Tetragonal Fr2PdF5 from first principles

The starting structure is a guess, made by putting other elements into another crystal's structure, with its cell estimated from like compounds, by learned potentials and a fit to DFT's volumes.

We optimised the atoms and lattice with plane-wave r2SCAN in VASP, keeping the symmetry. For comparison we relaxed it with PBEsol (VASP) and the machine-learned potential PET-MAD-S 1.6.

Computing times, on virtual CPUs of a shared AMD EPYC server
Method | k-points | One run
r2SCAN (VASP) | 6×6×9 | 3.5 min on 8 CPUs
PBEsol (VASP) | 6×6×9 | 2.9 min on 2 CPUs
MS-B86bl (VASP) | 6×6×9 | 5 min on 4 CPUs
PET-MAD-S 1.6 | n/a | under 1 s on 1 CPU
One run is the wall time to compute the 8-atom cell from scratch, at fixed geometry with those k-points, plus any analysis of its bands, orbitals and charges, which differs between methods.

The density of states is a broadened average over interpolated bands, and can be 20% or more from the value at the Fermi level itself. The k-mesh alone can make changes of about 3% in the density of states, so its trend here is hardly resolved.

The crystal is tetragonal (P4/mmm). Its primitive cell in POSCAR format:
Fr2PdF5
1.0
-6.5434 0 0
0 -6.5434 0
0 0 4.3268
F Pd Fr
5 1 2
Direct
0 0 0.5
0.2126 0.2126 0
0.7874 0.7874 0
0.7874 0.2126 0
0.2126 0.7874 0
0 0 0
0 0.5 0.5
0.5 0 0.5

Formation energy (eV/atom): r2SCAN gives −2.345, PBEsol gives −2.130, PET-MAD-S 1.6 gives −2.417
Volume per atom (Å³): r2SCAN gives 23.16, PBEsol gives 22.57, PET-MAD-S 1.6 gives 21.97
Bulk modulus (GPa): PET-MAD-S 1.6 gives 31
Density of states at E_F (states/eV per atom): r2SCAN gives 0.07, PBEsol gives 0.07

It has no band gap in r2SCAN, and the states at the Fermi level are mainly Pd d and F p. The hybrid HSE06 in the program VASP has no result, as it failed a test of convergence.

At 0 K, PET-MAD-S 1.6 finds no imaginary vibration in a supercell of 64 atoms.